Relaxed structures: I41/amd YSi2(001) on Cmcm BaPd(010)

5 cells of YSi2(001) on 4 of BaPd(010), with [120] along [100]; the film is strained by +4.3% and −0.6% in the plane and −2.6% along its normal. The learned potential PET-MAD placed the film on the substrate, for up to three pairs of terminations. DFT then relaxed up to 6 Å on each side of the interface, with the rest of the substrate held and the rest of the film rigid, and the same atoms of each slab alone.

The strained slab of I41/amd YSi2(001) alone (40 Si and 20 Y atoms), relaxed in r2SCAN+rVV10:
60
Lattice="8.7894 0 0 0 9.2219 0 0 0 25.92" pbc="T T F"
Si 0.091 1.021 6.647
Si 3.607 2.865 6.647
Si 7.123 4.709 6.647
Si 1.849 6.554 6.647
Si 5.365 8.398 6.647
Y 2.728 0.098 7.73
Y 6.244 1.942 7.73
Y 0.97 3.787 7.73
Y 4.486 5.631 7.73
Y 8.002 7.476 7.73
Si 0.092 1.02 8.905
Si 3.608 2.865 8.905
Si 7.124 4.709 8.905
Si 1.85 6.553 8.905
Si 5.366 8.398 8.905
Si 4.486 1.02 10.069
Si 8.001 2.864 10.069
Si 2.728 4.708 10.069
Si 6.243 6.553 10.069
Si 0.97 8.397 10.069
Y 7.123 0.099 11.281
Y 1.849 1.943 11.281
Y 5.365 3.787 11.281
Y 0.091 5.632 11.281
Y 3.607 7.476 11.281
Si 4.486 1.021 12.345
Si 8.002 2.865 12.345
Si 2.728 4.71 12.345
Si 6.244 6.554 12.345
Si 0.97 8.398 12.345
Si 2.729 0.1 13.57
Si 6.245 1.944 13.57
Si 0.971 3.788 13.57
Si 4.487 5.633 13.57
Si 8.003 7.477 13.57
Y 0.091 1.018 14.661
Y 3.607 2.862 14.661
Y 7.123 4.707 14.661
Y 1.849 6.551 14.661
Y 5.365 8.395 14.661
Si 2.73 0.093 15.862
Si 6.246 1.938 15.862
Si 0.972 3.782 15.862
Si 4.488 5.627 15.862
Si 8.004 7.471 15.862
Si 7.129 0.095 17.041
Si 1.856 1.939 17.041
Si 5.371 3.784 17.041
Si 0.098 5.628 17.041
Si 3.614 7.472 17.041
Y 4.489 1.02 18.259
Y 8.005 2.864 18.259
Y 2.731 4.708 18.259
Y 6.247 6.553 18.259
Y 0.973 8.397 18.259
Si 7.123 0.098 19.322
Si 1.85 1.942 19.322
Si 5.365 3.786 19.322
Si 0.092 5.631 19.322
Si 3.608 7.475 19.322
